Relaxed structures: I-42d CuAlS2(110) on P42/nmc ZrO2(100)

1 cell of CuAlS2(110) on 2 of ZrO2(100), with [1-11] along [011]; the film is strained by −0.4% and −3.6% in the plane and +1.5% along its normal. The learned potential PET-MAD placed the film on the substrate, for up to three pairs of terminations. DFT then relaxed up to 6 Å on each side of the interface, with the rest of the substrate held and the rest of the film rigid, and the same atoms of each slab alone.

The interface (10 Al, 10 Cu, 44 O, 20 S and 22 Zr atoms), relaxed in r2SCAN+rVV10:
106
Lattice="3.5958 5.2012 0 -3.5958 5.2012 0 0 0 51.2" pbc="T T F"
O -1.799 6.178 6.849
O 1.797 6.178 6.849
O -1.799 3.429 6.904
O 1.797 3.428 6.904
Zr 0 2.107 7.188
Zr 0 7.309 7.188
Zr -1.797 4.759 8.454
Zr 1.799 4.759 8.454
O 0.001 0.749 8.707
O -0.001 3.389 8.741
O 0.001 5.95 8.707
O -0.001 8.59 8.741
O -1.8 4.185 10.517
O 1.796 4.185 10.517
Zr 0.003 2.546 10.675
O -1.797 6.799 10.672
O 1.799 6.799 10.672
Zr 0.003 7.747 10.675
O 0 1.041 12.359
O 0 3.642 12.359
Zr -1.798 5.201 12.359
Zr 1.798 5.201 12.359
O 0 6.242 12.359
O 0 8.843 12.359
Zr 0 2.601 14.157
O -1.798 4.16 14.157
O 1.798 4.16 14.157
O -1.798 6.761 14.157
O 1.798 6.761 14.157
Zr 0 7.802 14.157
O 0 1.041 15.955
O 0 3.642 15.955
Zr -1.798 5.201 15.955
Zr 1.798 5.201 15.955
O 0 6.242 15.955
O 0 8.843 15.955
Zr 0 2.601 17.753
O -1.798 4.16 17.753
O 1.798 4.16 17.753
O -1.798 6.761 17.753
O 1.798 6.761 17.753
Zr 0 7.802 17.753
O 0 1.041 19.551
O 0 3.642 19.551
Zr -1.798 5.201 19.551
Zr 1.798 5.201 19.551
O 0 6.242 19.551
O 0 8.843 19.551
Zr -0.01 2.582 21.308
O 1.819 4.163 21.291
Zr 0 7.797 21.34
O -1.812 4.159 21.394
O 1.8 6.745 21.359
O -1.805 6.751 21.377
O 0.181 3.588 23.072
Zr 1.785 5.073 23.149
O -0.183 8.803 23.131
Zr -1.792 5.21 23.248
O 0.041 6.222 23.241
O -0.049 1.024 23.298
O -1.764 3.732 24.573
Zr 0.012 2.583 24.864
Zr 0.013 7.805 24.932
O 1.712 4.042 24.973
O -1.774 6.601 25.088
O 1.773 6.573 25.454
Al 1.808 5.113 26.548
Cu -1.861 5.522 26.963
S -0.12 3.974 27.114
S 0.07 9.166 27.072
S 1.775 6.392 28.65
Al -0.145 2.61 28.931
S -1.833 6.63 28.912
Cu 0.092 7.86 28.94
S -0.068 3.94 30.734
Al -1.85 5.281 30.733
Cu 1.735 5.346 30.673
S -0.048 9.155 30.785
Cu -0.046 2.701 32.624
S -1.838 6.521 32.605
Al -0.054 7.869 32.63
S 1.739 6.536 32.657
S -0.039 3.922 34.546
Cu -1.845 5.299 34.53
Al 1.745 5.269 34.52
S -0.06 9.135 34.494
Al -0.054 2.668 36.416
S -1.857 6.536 36.443
S 1.758 6.521 36.392
Cu -0.046 7.902 36.41
S -0.06 3.934 38.281
Al -1.851 5.269 38.307
Cu 1.751 5.299 38.316
S -0.039 9.123 38.333
Cu -0.053 2.704 40.212
S -1.827 6.531 40.196
S 1.744 6.512 40.214
Al -0.027 7.872 40.198
S -0.011 9.204 42.007
S -0.121 3.965 42.109
Al 1.712 5.242 42.102
Cu -1.887 5.554 42.31
Al 0.105 2.187 43.434
Cu -0.124 7.499 43.384
S 1.784 6.447 43.973
S -1.794 6.498 44.374

The strained slab of I-42d CuAlS2(110) alone (10 Al, 10 Cu and 20 S atoms), relaxed in r2SCAN+rVV10:
40
Lattice="3.5958 5.2012 0 -3.5958 5.2012 0 0 0 32" pbc="T T F"
S -0.017 9.056 7.068
S -0.038 3.821 7.489
Al 1.887 4.761 8.019
Cu -1.957 4.879 8.057
Cu -0.092 8.114 9.139
Al -0.104 2.614 9.359
S 1.659 6.536 9.352
S -1.83 6.571 9.459
S -0.075 3.876 11.246
Al -1.845 5.239 11.273
Cu 1.726 5.268 11.255
S -0.046 9.096 11.271
S -1.852 6.487 13.136
Cu -0.06 2.667 13.155
S 1.724 6.502 13.188
Al -0.068 7.835 13.161
S -0.075 9.101 15.025
S -0.054 3.888 15.078
Al 1.731 5.236 15.051
Cu -1.859 5.265 15.061
Al -0.068 2.634 16.948
S 1.744 6.487 16.923
Cu -0.06 7.868 16.942
S -1.872 6.502 16.974
S -0.075 3.9 18.812
Al -1.865 5.236 18.838
Cu 1.736 5.265 18.848
S -0.054 9.089 18.864
Cu -0.068 2.67 20.743
S -1.841 6.497 20.727
S 1.73 6.478 20.745
Al -0.041 7.838 20.729
S -0.026 9.17 22.538
S -0.135 3.931 22.64
Al 1.698 5.208 22.633
Cu -1.901 5.52 22.841
Cu -0.139 7.465 23.915
Al 0.09 2.153 23.965
S 1.769 6.413 24.504
S -1.808 6.464 24.905
